Relaxed structures from a DFT study of interstitial Ni inside the layer in free-standing monolayer 1T-PtSe2

They can include metastable forms and reference structures, such as a clean host or a free molecule. Learned potentials proposed many of the starting structures, and made any amorphous part.

A slab (NiPt25Se50, charge +2, net moment 2 μB), relaxed in HSE06:
76
Lattice="18.4601 0 0 -9.23 15.9869 0 0 0 19" pbc="T T F"
Pt 0.004 -0.001 7.842
Se 2.047 1.177 8.098
Se 16.42 1.178 8.098
Se 9.235 13.627 8.098
Se 9.232 1.046 8.375
Se 5.517 1.058 8.357
Se 12.946 1.059 8.357
Se 0.002 4.241 8.369
Se 3.677 4.246 8.357
Se 14.787 4.247 8.357
Se 7.377 4.258 8.358
Se 11.086 4.258 8.358
Se -1.828 7.462 8.4
Se 1.832 7.462 8.4
Se 5.524 7.469 8.375
Se 9.232 7.47 8.358
Se 12.94 7.469 8.375
Se -3.679 10.671 8.401
Se 0.002 10.657 8.416
Se 3.684 10.67 8.4
Se 7.392 10.68 8.357
Se 11.073 10.68 8.357
Se -1.85 13.839 8.401
Se 1.854 13.839 8.4
Se -5.553 13.865 8.371
Se 5.558 13.865 8.369
Pt 3.653 0.005 9.674
Pt 11.09 -0.002 9.68
Pt 14.812 0.006 9.672
Pt 1.832 3.157 9.672
Pt 5.53 3.191 9.664
Pt 9.232 3.195 9.659
Pt 12.934 3.191 9.663
Pt 16.631 3.157 9.672
Pt -3.683 6.384 9.68
Pt 0.002 6.371 9.701
Pt 3.687 6.384 9.68
Pt 7.384 6.395 9.659
Pt 11.08 6.395 9.659
Pt -5.541 9.602 9.68
Pt -1.845 9.59 9.711
Pt 1.85 9.59 9.71
Pt 5.545 9.602 9.68
Pt 9.232 9.604 9.664
Pt -3.709 12.8 9.703
Pt 0.002 12.791 9.711
Pt 3.714 12.8 9.701
Pt 7.413 12.822 9.672
Pt 11.053 12.822 9.674
Pt -1.856 15.985 9.68
Ni -9.226 15.985 10.42
Se 3.685 2.126 10.992
Se 7.381 2.14 10.966
Se 11.084 2.14 10.966
Se 14.778 2.126 10.992
Se -1.853 5.278 10.978
Se 1.857 5.278 10.977
Se 5.545 5.319 10.966
Se 9.232 5.328 10.955
Se 12.919 5.319 10.966
Se -3.706 8.516 10.991
Se 0.002 8.505 11.011
Se 3.71 8.516 10.991
Se 7.396 8.526 10.966
Se 11.068 8.526 10.966
Se -5.582 11.739 10.979
Se -1.86 11.733 11.012
Se 1.866 11.733 11.011
Se 5.588 11.741 10.977
Se 9.232 11.733 10.992
Se 0.002 14.939 10.991
Se -3.727 14.952 10.979
Se 3.733 14.953 10.978
Se 0.002 2.299 11.154
Se -7.232 14.834 11.158
Se 7.241 14.837 11.154

A slab (NiPt25Se50, charge +2, net moment 2 μB), relaxed in HSE06:
76
Lattice="18.4601 0 0 -9.23 15.9869 0 0 0 19" pbc="T T F"
Se 2.165 1.107 7.94
Se 16.297 1.106 7.94
Se 9.23 13.786 8.039
Pt 0.001 0.147 8.078
Se 0 4.216 8.127
Se 3.694 4.257 8.144
Se 14.767 4.257 8.145
Se 5.548 1.065 8.174
Se 9.23 1.06 8.183
Se 12.913 1.065 8.174
Se 7.386 4.28 8.158
Se 11.075 4.28 8.158
Se -1.838 7.465 8.175
Se 1.839 7.465 8.175
Se 5.534 7.491 8.176
Se 9.23 7.512 8.179
Se 12.927 7.491 8.176
Se -3.681 10.682 8.219
Se 0 10.659 8.222
Se 3.682 10.682 8.219
Se 7.399 10.734 8.207
Se 11.062 10.734 8.207
Se -1.847 13.841 8.234
Se 1.848 13.841 8.234
Se -5.53 13.87 8.232
Se 5.531 13.87 8.233
Pt 1.855 3.139 9.429
Pt 16.606 3.139 9.43
Pt 3.722 0.005 9.537
Pt 7.39 0.003 9.508
Pt 11.071 0.003 9.508
Pt 14.739 0.005 9.537
Pt 5.542 3.207 9.464
Pt 9.23 3.21 9.466
Pt 12.919 3.207 9.464
Pt 0 6.353 9.453
Pt 3.691 6.389 9.464
Pt 7.387 6.415 9.467
Pt 11.074 6.415 9.467
Pt 14.769 6.389 9.465
Pt -5.543 9.614 9.498
Pt -1.845 9.579 9.51
Pt 1.845 9.579 9.51
Pt 5.543 9.614 9.498
Pt 9.23 9.633 9.506
Pt 0 12.781 9.538
Pt -3.69 12.793 9.552
Pt 3.69 12.793 9.552
Pt -7.387 12.852 9.553
Pt 7.387 12.852 9.554
Ni 9.23 15.875 10.647
Se -1.849 5.259 10.733
Se 1.85 5.259 10.733
Se 3.702 2.152 10.799
Se 7.386 2.154 10.78
Se 11.074 2.154 10.78
Se 14.759 2.152 10.8
Se 5.545 5.332 10.764
Se 9.23 5.343 10.764
Se 12.916 5.332 10.764
Se -3.705 8.507 10.788
Se 0 8.468 10.79
Se 3.706 8.507 10.788
Se 7.391 8.536 10.787
Se 11.07 8.536 10.787
Se -5.561 11.726 10.824
Se -1.846 11.702 10.839
Se 1.846 11.702 10.839
Se 5.562 11.726 10.824
Se 9.23 11.76 10.85
Se 0 14.928 10.828
Se 0.001 2.255 10.905
Se -3.666 14.934 10.851
Se 3.666 14.933 10.851
Se -7.091 14.828 11.06
Se 7.091 14.827 11.06

A slab (NiPt25Se50, charge +1, net moment 5 μB), relaxed in HSE06:
76
Lattice="18.4601 0 0 -9.23 15.9869 0 0 0 19" pbc="T T F"
Pt 0 -0.001 7.956
Se 2.084 1.204 8.099
Se 16.377 1.203 8.099
Se 9.23 13.579 8.098
Se 5.541 1.057 8.332
Se 9.23 1.053 8.345
Se 12.92 1.057 8.332
Se 0 4.268 8.33
Se 3.686 4.271 8.332
Se 7.383 4.263 8.325
Se 11.078 4.263 8.325
Se 14.775 4.271 8.332
Se 5.527 7.468 8.346
Se 9.23 7.462 8.326
Se 12.934 7.467 8.345
Se 7.375 10.66 8.333
Se 11.085 10.66 8.332
Se -5.534 13.853 8.33
Se 5.535 13.853 8.33
Se -1.839 7.467 8.364
Se 1.839 7.467 8.364
Se -3.683 10.661 8.363
Se 0 10.658 8.376
Se 3.684 10.661 8.364
Se -1.844 13.846 8.363
Se 1.845 13.846 8.363
Pt 3.688 0.006 9.622
Pt 14.773 0.006 9.622
Pt 1.849 3.192 9.622
Pt 5.539 3.198 9.627
Pt 9.23 3.197 9.631
Pt 12.921 3.198 9.628
Pt 16.612 3.192 9.622
Pt 7.384 6.395 9.631
Pt 11.077 6.395 9.631
Pt 9.23 9.591 9.628
Pt 7.391 12.79 9.623
Pt 11.069 12.79 9.622
Pt 7.382 -0.001 9.652
Pt 11.078 -0.001 9.652
Pt -3.69 6.394 9.653
Pt 0 6.39 9.661
Pt 3.69 6.394 9.653
Pt -5.537 9.595 9.653
Pt -1.846 9.593 9.674
Pt 1.846 9.593 9.675
Pt 5.538 9.595 9.654
Pt -3.697 12.793 9.66
Pt 0 12.79 9.674
Pt 3.697 12.793 9.661
Ni 0 0 10.399
Se 3.692 2.132 10.932
Se 7.382 2.141 10.937
Se 11.078 2.141 10.937
Se 14.769 2.132 10.932
Se 5.545 5.323 10.938
Se 9.23 5.329 10.929
Se 12.915 5.323 10.938
Se 7.393 8.523 10.938
Se 11.067 8.523 10.938
Se 9.23 11.724 10.933
Se 0 2.262 11.042
Se -1.846 5.305 10.951
Se 1.847 5.305 10.951
Se -3.7 8.522 10.965
Se 0 8.515 10.975
Se 3.701 8.522 10.965
Se -5.559 11.735 10.951
Se -1.856 11.73 10.975
Se 1.856 11.73 10.975
Se 5.559 11.736 10.952
Se -7.271 14.856 11.043
Se -3.712 14.934 10.95
Se 0 14.931 10.964
Se 3.713 14.934 10.951
Se 7.271 14.856 11.044

A slab (NiPt25Se50, charge +1, net moment 3 μB), relaxed in HSE06:
76
Lattice="18.4601 0 0 -9.23 15.9869 0 0 0 19" pbc="T T F"
Pt 0.004 0.101 7.846
Se 2.135 1.124 8.114
Se 16.33 1.118 8.118
Se 9.227 13.711 8.168
Se 0.001 4.222 8.344
Se 3.697 4.243 8.345
Se 14.765 4.241 8.344
Se 7.385 10.698 8.349
Se 11.074 10.699 8.348
Se 5.561 1.055 8.38
Se 9.231 1.054 8.4
Se 12.901 1.054 8.38
Se 7.388 4.265 8.366
Se 11.074 4.264 8.366
Se -1.835 7.454 8.372
Se 1.836 7.454 8.373
Se 5.531 7.472 8.362
Se 9.23 7.482 8.356
Se 12.93 7.471 8.361
Se -3.678 10.671 8.392
Se 0 10.655 8.409
Se 3.678 10.67 8.393
Se -1.838 13.845 8.422
Se 1.838 13.844 8.423
Se -5.519 13.871 8.384
Se 5.518 13.869 8.385
Pt 16.617 3.149 9.643
Pt 1.846 3.151 9.644
Pt 3.711 -0.001 9.694
Pt 5.544 3.196 9.669
Pt 9.231 3.203 9.678
Pt 12.918 3.195 9.669
Pt 0 6.359 9.664
Pt 3.691 6.382 9.66
Pt 7.387 6.407 9.659
Pt 11.075 6.406 9.658
Pt 14.77 6.381 9.658
Pt -5.544 9.608 9.665
Pt -1.847 9.578 9.694
Pt 1.846 9.578 9.695
Pt 5.543 9.608 9.667
Pt 9.23 9.624 9.653
Pt -7.395 12.845 9.66
Pt -3.693 12.791 9.712
Pt 0 12.778 9.727
Pt 3.693 12.79 9.713
Pt 7.393 12.843 9.661
Pt -1.839 15.982 9.713
Pt 1.84 15.982 9.714
Pt 5.521 15.984 9.695
Ni 9.229 15.964 10.412
Se -1.853 5.269 10.94
Se 1.853 5.27 10.942
Se 3.696 2.136 10.984
Se 7.385 2.145 10.989
Se 11.076 2.145 10.989
Se 14.766 2.135 10.983
Se 5.544 5.331 10.96
Se 9.231 5.345 10.963
Se 12.918 5.33 10.959
Se -3.709 8.51 10.971
Se -0.001 8.483 10.985
Se 3.708 8.51 10.973
Se 7.396 8.543 10.956
Se 11.065 8.543 10.955
Se -5.58 11.738 10.97
Se -1.858 11.705 11.016
Se 1.857 11.704 11.017
Se 5.579 11.737 10.973
Se 9.23 11.763 10.963
Se -3.698 14.93 11.014
Se 0 14.916 11.028
Se 3.698 14.929 11.016
Se 0.002 2.288 11.105
Se -7.22 14.855 11.152
Se 7.221 14.853 11.154

A slab (NiPt25Se50, net moment 4 μB), relaxed in HSE06:
76
Lattice="18.4601 0 0 -9.23 15.9869 0 0 0 19" pbc="T T F"
Pt -0.001 0 7.834
Se 2.064 1.191 8.221
Se 16.396 1.192 8.219
Se 9.231 13.604 8.221
Se 5.543 1.064 8.428
Se 9.23 1.062 8.444
Se 12.917 1.064 8.427
Se 0.001 4.26 8.434
Se 3.693 4.269 8.428
Se 7.385 4.264 8.438
Se 11.075 4.264 8.438
Se 14.767 4.269 8.427
Se 5.535 7.463 8.444
Se 9.23 7.46 8.438
Se 12.926 7.463 8.444
Se 7.38 10.654 8.428
Se 11.081 10.655 8.428
Se -5.541 13.857 8.436
Se 5.542 13.857 8.434
Se -1.842 7.463 8.454
Se 1.843 7.463 8.454
Se -3.688 10.661 8.455
Se 0 10.658 8.459
Se 3.689 10.66 8.454
Se -1.846 13.851 8.455
Se 1.846 13.851 8.454
Pt 3.682 0 9.725
Pt 7.381 -0.001 9.749
Pt 11.08 -0.001 9.748
Pt 14.779 0.001 9.722
Pt -1.841 3.188 9.722
Pt 1.841 3.188 9.723
Pt 5.535 3.196 9.734
Pt 9.23 3.197 9.742
Pt 12.926 3.196 9.733
Pt -3.689 6.393 9.748
Pt 3.69 6.393 9.749
Pt 7.384 6.395 9.742
Pt 11.077 6.395 9.742
Pt -5.538 9.596 9.749
Pt 5.539 9.596 9.749
Pt 9.23 9.596 9.734
Pt -7.389 12.799 9.725
Pt 7.39 12.799 9.723
Pt 0 6.387 9.752
Pt -1.846 9.592 9.76
Pt 1.847 9.592 9.76
Pt -3.698 12.793 9.753
Pt 0.001 12.79 9.76
Pt 3.699 12.794 9.752
Ni 0.004 -0.001 10.386
Se 3.684 2.127 11.031
Se 7.38 2.134 11.042
Se 11.081 2.134 11.041
Se 14.777 2.127 11.029
Se -1.846 5.306 11.042
Se 1.846 5.306 11.043
Se 5.538 5.324 11.042
Se 9.23 5.329 11.043
Se 12.923 5.324 11.041
Se 7.389 8.53 11.042
Se 11.072 8.53 11.042
Se -5.557 11.735 11.044
Se 5.558 11.735 11.042
Se 9.23 11.734 11.031
Se -3.71 14.933 11.044
Se 3.712 14.933 11.042
Se -3.694 8.525 11.058
Se 0.001 8.518 11.06
Se 3.695 8.525 11.058
Se -1.853 11.728 11.06
Se 1.854 11.728 11.06
Se 0.001 14.924 11.058
Se -0.001 2.279 11.16
Se -7.253 14.846 11.166
Se 7.257 14.849 11.16

A slab (NiPt25Se50, net moment 4 μB), relaxed in HSE06:
76
Lattice="18.4601 0 0 -9.23 15.9869 0 0 0 19" pbc="T T F"
Se 16.341 1.244 7.953
Se 1.994 1.104 8.066
Se 5.537 7.46 8.147
Se 9.289 13.672 8.053
Se 5.544 13.863 8.148
Se 5.528 1.047 8.179
Se 9.223 1.064 8.162
Se 12.904 1.069 8.151
Se 3.677 4.246 8.159
Se -0.007 4.263 8.161
Se 7.372 4.257 8.156
Se 11.066 4.27 8.153
Se 14.759 4.286 8.159
Se -1.847 7.464 8.18
Se 1.842 7.459 8.162
Se 9.23 7.47 8.157
Se 12.922 7.468 8.171
Se -3.686 10.659 8.197
Se 0.001 10.658 8.176
Se 3.694 10.662 8.156
Se 7.394 10.671 8.156
Se 11.093 10.666 8.184
Se -5.522 13.842 8.204
Se -1.846 13.849 8.19
Se 1.845 13.857 8.168
Ni 18.36 0.026 8.509
Pt 14.753 0.013 9.446
Pt 11.072 0.003 9.466
Pt 1.832 3.184 9.466
Pt 5.528 3.19 9.463
Pt 9.222 3.199 9.459
Pt 12.913 3.204 9.451
Pt 16.596 3.217 9.46
Pt -3.696 6.401 9.479
Pt 0.002 6.393 9.472
Pt 3.691 6.388 9.453
Pt 7.38 6.395 9.453
Pt 11.071 6.399 9.463
Pt -5.532 9.59 9.491
Pt -1.838 9.59 9.488
Pt 1.853 9.591 9.465
Pt 5.544 9.595 9.451
Pt 9.233 9.599 9.464
Pt -7.36 12.781 9.51
Pt -3.679 12.783 9.508
Pt 0.008 12.788 9.481
Pt 3.7 12.793 9.459
Pt 7.395 12.803 9.457
Pt -5.532 15.968 9.505
Pt -1.845 15.985 9.48
Se 3.678 2.129 10.774
Se 7.38 2.137 10.768
Se 11.072 2.139 10.76
Se 14.757 2.137 10.754
Se -1.844 5.335 10.786
Se 1.85 5.322 10.766
Se 5.536 5.327 10.755
Se 9.223 5.331 10.76
Se 12.913 5.327 10.766
Se -3.683 8.525 10.797
Se 0.015 8.522 10.778
Se 3.702 8.522 10.757
Se 7.384 8.527 10.755
Se 11.069 8.524 10.775
Se -5.517 11.708 10.82
Se -1.824 11.717 10.799
Se 1.863 11.722 10.77
Se 5.548 11.728 10.757
Se 9.224 11.73 10.775
Se -3.672 14.917 10.811
Se 0.007 14.92 10.784
Se 3.696 14.923 10.769
Se 7.165 14.815 10.936
Se -0.021 2.386 10.952
Se -7.131 14.771 11.006
Pt -9.202 15.977 11.047

A slab (NiPt25Se50, net moment 2 μB), relaxed in HSE06:
76
Lattice="18.4601 0 0 -9.23 15.9869 0 0 0 19" pbc="T T F"
Se 2.252 1.044 7.981
Se 16.217 1.04 7.99
Pt 0.004 0.309 8.147
Se 0 4.18 8.11
Se 3.719 4.233 8.135
Se 14.743 4.231 8.136
Se -1.845 7.437 8.138
Se 1.846 7.437 8.138
Se 5.545 7.48 8.149
Se 12.916 7.48 8.148
Se 9.228 13.899 8.085
Se 5.621 1.053 8.202
Se 9.231 1.069 8.212
Se 12.842 1.052 8.203
Se 7.403 4.283 8.169
Se 11.06 4.282 8.17
Se 9.231 7.517 8.166
Se 0 10.647 8.199
Se -3.676 10.67 8.189
Se 3.676 10.67 8.19
Se 7.391 10.745 8.17
Se 11.068 10.746 8.169
Se -5.475 13.874 8.228
Se 5.474 13.873 8.229
Se -1.824 13.844 8.251
Se 1.824 13.843 8.251
Pt 1.872 3.119 9.409
Pt 16.59 3.118 9.413
Pt 0 6.333 9.414
Pt 3.698 6.374 9.435
Pt 14.763 6.374 9.434
Pt 5.567 3.204 9.472
Pt 9.231 3.217 9.491
Pt 12.895 3.203 9.473
Pt 7.391 6.426 9.461
Pt 11.07 6.426 9.46
Pt -5.545 9.617 9.459
Pt -1.844 9.556 9.475
Pt 1.844 9.556 9.475
Pt 5.545 9.617 9.46
Pt 9.23 9.658 9.468
Pt -3.667 12.774 9.54
Pt 0 12.755 9.547
Pt 3.666 12.773 9.541
Pt -7.372 12.882 9.497
Pt 7.371 12.88 9.498
Pt -5.411 15.978 9.546
Pt -1.807 15.977 9.547
Pt 1.808 15.977 9.547
Pt 5.413 15.976 9.549
Ni 9.23 15.835 10.633
Se -1.849 5.259 10.704
Se 1.85 5.258 10.703
Se 0 8.446 10.748
Se -3.709 8.5 10.75
Se 3.724 2.15 10.782
Se 14.737 2.148 10.784
Se 7.399 2.153 10.809
Se 11.062 2.152 10.809
Se 5.547 5.344 10.753
Se 12.915 5.344 10.753
Se 9.231 5.365 10.773
Se 3.709 8.5 10.751
Se 7.394 8.563 10.758
Se 11.067 8.563 10.757
Se -5.563 11.728 10.785
Se -1.843 11.66 10.828
Se 1.842 11.66 10.829
Se 5.562 11.726 10.787
Se 9.23 11.807 10.773
Se 0.002 2.239 10.855
Se -3.616 14.891 10.882
Se 0 14.884 10.872
Se 3.616 14.89 10.883
Se -7.081 14.861 11.015
Se 7.079 14.857 11.019

A slab (NiPt25Se50, charge -1, net moment 3 μB), relaxed in r2SCAN+rVV10:
76
Lattice="18.4222 0 0 -9.2111 15.9541 0 0 0 19" pbc="T T F"
Se 16.294 1.352 7.912
Pt 8.956 15.857 7.87
Se 9.332 13.5 8.009
Se 1.901 1.073 8.122
Se 9.193 1.069 8.241
Se 12.872 1.09 8.199
Se 3.658 4.232 8.248
Se -0.012 4.262 8.248
Se 14.712 4.321 8.247
Se 5.525 7.435 8.25
Se 3.702 10.634 8.224
Se 7.39 10.619 8.234
Se 1.849 13.837 8.219
Se 5.584 13.85 8.184
Se 5.487 1.04 8.263
Se 7.346 4.245 8.262
Se 11.029 4.273 8.256
Se 1.84 7.441 8.255
Se 9.212 7.437 8.271
Se -1.848 7.454 8.292
Se 12.894 7.455 8.297
Se -3.68 10.632 8.314
Se 0.004 10.636 8.258
Se 11.092 10.614 8.297
Se -5.522 13.802 8.308
Se -1.85 13.819 8.272
Pt 11.061 0.008 9.546
Pt 14.772 0.039 9.477
Pt 16.559 3.221 9.544
Pt 3.719 12.782 9.519
Pt 7.419 12.783 9.516
Pt 1.797 3.149 9.558
Pt 5.496 3.172 9.58
Pt 9.196 3.188 9.578
Pt 12.887 3.203 9.554
Pt -3.684 6.398 9.624
Pt 0.004 6.381 9.591
Pt 3.675 6.367 9.574
Pt 7.358 6.373 9.585
Pt 11.047 6.382 9.605
Pt -5.509 9.565 9.646
Pt -1.823 9.578 9.616
Pt 1.86 9.58 9.566
Pt 5.538 9.577 9.56
Pt 9.218 9.568 9.591
Pt -7.34 12.734 9.628
Pt -3.672 12.76 9.631
Pt 0.021 12.769 9.571
Pt -5.569 15.928 9.606
Pt -1.853 15.95 9.581
Ni -9.077 15.898 10.289
Se 14.737 2.126 10.843
Se 5.554 11.733 10.849
Se 3.729 14.906 10.834
Se 3.635 2.109 10.892
Se 7.351 2.12 10.9
Se 11.055 2.123 10.879
Se -1.828 5.327 10.938
Se 1.836 5.296 10.898
Se 5.509 5.303 10.898
Se 9.197 5.309 10.915
Se 12.891 5.309 10.921
Se 0.033 8.515 10.915
Se 3.694 8.514 10.891
Se 7.363 8.51 10.899
Se 11.048 8.504 10.942
Se -1.8 11.71 10.932
Se 1.887 11.721 10.87
Se 9.201 11.704 10.9
Se -3.676 14.898 10.932
Se 0.019 14.895 10.892
Se 7.303 14.874 10.909
Se -0.052 2.207 10.961
Se -3.65 8.518 10.972
Se -5.491 11.686 10.986
Se -7.192 14.76 11.13

A slab (NiPt25Se50, charge -1, net moment 1 μB), relaxed in r2SCAN+rVV10:
76
Lattice="18.4222 0 0 -9.2111 15.9541 0 0 0 19" pbc="T T F"
Pt 8.975 15.831 7.877
Se 16.316 1.341 7.989
Se 9.324 13.476 8.021
Se 1.893 1.083 8.161
Se 5.583 13.854 8.235
Se 5.488 1.043 8.306
Se 9.197 1.067 8.293
Se 12.883 1.087 8.263
Se 3.654 4.23 8.301
Se 7.349 4.242 8.311
Se -0.014 4.262 8.317
Se 11.038 4.267 8.311
Se 14.724 4.311 8.316
Se 1.838 7.44 8.31
Se 5.525 7.431 8.297
Se 9.215 7.43 8.316
Se 12.899 7.449 8.349
Se 0.003 10.635 8.309
Se 3.701 10.634 8.272
Se 7.387 10.616 8.274
Se 11.095 10.606 8.333
Se -5.525 13.805 8.338
Se -1.849 13.82 8.316
Se 1.85 13.837 8.27
Se -1.845 7.452 8.35
Se -3.68 10.63 8.358
Pt 14.778 0.035 9.543
Pt 11.063 0.006 9.6
Pt -1.856 3.218 9.622
Pt 1.797 3.15 9.621
Pt 5.496 3.171 9.628
Pt 9.198 3.186 9.629
Pt 12.892 3.2 9.618
Pt 3.676 6.367 9.625
Pt 7.36 6.371 9.631
Pt 1.86 9.581 9.618
Pt 5.539 9.576 9.606
Pt 9.219 9.565 9.629
Pt 0.019 12.77 9.619
Pt 3.719 12.781 9.568
Pt 7.42 12.78 9.556
Pt -5.577 15.93 9.638
Pt -1.855 15.95 9.627
Pt -3.682 6.397 9.683
Pt 0.005 6.382 9.654
Pt 11.049 6.379 9.656
Pt -5.51 9.565 9.69
Pt -1.824 9.579 9.667
Pt -7.347 12.736 9.65
Pt -3.677 12.762 9.668
Ni 0.087 0.001 10.308
Se 3.639 2.103 10.94
Se 7.351 2.119 10.948
Se 11.055 2.121 10.935
Se 14.74 2.12 10.913
Se 5.511 5.303 10.947
Se 3.695 8.515 10.942
Se 7.365 8.509 10.942
Se 1.886 11.722 10.92
Se 5.557 11.731 10.896
Se 9.204 11.702 10.933
Se 0.015 14.894 10.94
Se 3.729 14.902 10.89
Se -1.828 5.332 11.004
Se 1.843 5.3 10.958
Se 9.197 5.308 10.964
Se 12.892 5.31 10.979
Se -3.653 8.522 11.023
Se 0.033 8.521 10.971
Se 11.047 8.505 10.985
Se -5.499 11.695 11.021
Se -1.807 11.714 10.976
Se -3.688 14.898 10.969
Se 7.305 14.858 10.972
Se -0.039 2.238 11.067
Se -7.245 14.783 11.123

A slab (NiPt25Se50, charge -1, net moment 3 μB), relaxed in r2SCAN+rVV10:
76
Lattice="18.4222 0 0 -9.2111 15.9541 0 0 0 19" pbc="T T F"
Se 9.317 13.436 7.917
Pt 8.995 15.783 7.868
Se 16.353 1.331 8.007
Se 1.876 1.106 8.132
Se 12.891 1.088 8.236
Se 5.521 7.426 8.245
Se 3.696 10.636 8.222
Se 7.38 10.603 8.203
Se 1.849 13.842 8.226
Se 5.575 13.864 8.187
Se 5.493 1.051 8.254
Se 9.2 1.066 8.252
Se 3.643 4.229 8.269
Se 7.348 4.238 8.266
Se -0.019 4.268 8.312
Se 11.046 4.258 8.273
Se 14.738 4.298 8.299
Se -1.843 7.449 8.317
Se 1.831 7.44 8.276
Se 9.214 7.415 8.258
Se 12.903 7.438 8.3
Se -3.679 10.626 8.295
Se 0.001 10.638 8.261
Se 11.097 10.581 8.251
Se -5.526 13.812 8.253
Se -1.847 13.825 8.258
Pt 14.779 0.032 9.519
Pt 5.537 9.575 9.549
Pt 11.068 12.73 9.549
Pt 3.717 12.782 9.521
Pt 7.42 12.773 9.481
Pt 11.063 0.006 9.563
Pt -1.854 3.228 9.63
Pt 1.797 3.165 9.613
Pt 5.494 3.172 9.585
Pt 9.198 3.184 9.587
Pt 12.895 3.198 9.592
Pt -3.682 6.399 9.648
Pt 0.003 6.392 9.634
Pt 3.675 6.372 9.585
Pt 7.359 6.368 9.581
Pt 11.049 6.375 9.607
Pt -5.512 9.563 9.626
Pt -1.828 9.585 9.619
Pt 1.858 9.586 9.574
Pt 9.217 9.558 9.557
Pt -3.684 12.766 9.595
Pt 0.015 12.774 9.569
Pt -5.585 15.934 9.565
Pt -1.86 15.951 9.577
Ni 0.021 0.137 10.289
Se 5.562 11.73 10.838
Se 9.209 11.699 10.847
Se 3.644 2.092 10.898
Se 7.348 2.118 10.902
Se 11.051 2.12 10.901
Se 14.735 2.115 10.903
Se 1.853 5.321 10.937
Se 5.512 5.306 10.905
Se 9.196 5.309 10.917
Se 12.888 5.315 10.944
Se 0.029 8.539 10.935
Se 3.697 8.522 10.895
Se 7.366 8.512 10.882
Se 11.043 8.508 10.923
Se -5.512 11.705 10.941
Se -1.82 11.724 10.918
Se 1.883 11.727 10.873
Se 7.321 14.842 10.913
Se -3.705 14.895 10.903
Se 0.009 14.894 10.894
Se 3.726 14.897 10.852
Se -1.837 5.353 10.988
Se -3.661 8.532 10.974
Se -7.323 14.803 10.97
Se -0.027 2.338 11.132

A slab (NiPt25Se50, charge -1, net moment 1 μB), relaxed in HSE06:
76
Lattice="18.4601 0 0 -9.23 15.9869 0 0 0 19" pbc="T T F"
Pt 8.97 15.842 7.882
Se 16.344 1.349 8.043
Se 9.342 13.486 8.055
Se 1.875 1.079 8.237
Se 5.497 1.047 8.334
Se 9.215 1.071 8.317
Se 12.91 1.091 8.293
Se 3.657 4.236 8.333
Se 7.361 4.25 8.335
Se 11.06 4.274 8.336
Se 14.757 4.314 8.349
Se 5.535 7.445 8.319
Se 9.231 7.443 8.338
Se 1.837 7.457 8.34
Se 7.401 10.635 8.297
Se 0 10.658 8.336
Se 3.704 10.656 8.299
Se -1.854 13.848 8.342
Se 1.851 13.866 8.299
Se 5.584 13.88 8.272
Se -0.016 4.277 8.362
Se -1.851 7.468 8.38
Se 12.923 7.462 8.372
Se 11.114 10.626 8.354
Se -3.688 10.651 8.383
Se -5.533 13.832 8.37
Pt 11.081 0.007 9.605
Pt 14.792 0.033 9.559
Pt -1.864 3.238 9.648
Pt 1.801 3.172 9.648
Pt 5.506 3.179 9.635
Pt 9.215 3.193 9.632
Pt 12.916 3.207 9.626
Pt 3.682 6.383 9.629
Pt 7.373 6.384 9.633
Pt 1.861 9.601 9.624
Pt 5.547 9.593 9.607
Pt 9.236 9.583 9.63
Pt 0.016 12.797 9.624
Pt 3.721 12.806 9.578
Pt 7.425 12.794 9.564
Pt -1.86 15.984 9.63
Pt -3.693 6.412 9.688
Pt 0.002 6.402 9.668
Pt 11.069 6.391 9.657
Pt -5.523 9.582 9.69
Pt -1.831 9.6 9.673
Pt -7.356 12.753 9.658
Pt -3.683 12.787 9.673
Pt -5.579 15.958 9.654
Ni 0.072 0.027 10.323
Se 3.651 2.109 10.933
Se 7.366 2.123 10.93
Se 11.073 2.126 10.919
Se 14.761 2.127 10.908
Se 1.85 5.322 10.948
Se 5.522 5.316 10.93
Se 9.214 5.319 10.944
Se 3.702 8.532 10.923
Se 7.378 8.526 10.921
Se 1.884 11.745 10.905
Se 5.563 11.748 10.88
Se 9.222 11.72 10.915
Se 0.011 14.926 10.922
Se 3.726 14.932 10.878
Se 12.914 5.323 10.962
Se -1.84 5.355 10.996
Se -3.665 8.541 11.005
Se 0.03 8.545 10.959
Se 11.068 8.521 10.964
Se -5.51 11.713 11.002
Se -1.811 11.738 10.961
Se -3.692 14.928 10.953
Se 7.284 14.865 10.977
Se -0.041 2.307 11.098
Se -7.237 14.793 11.118
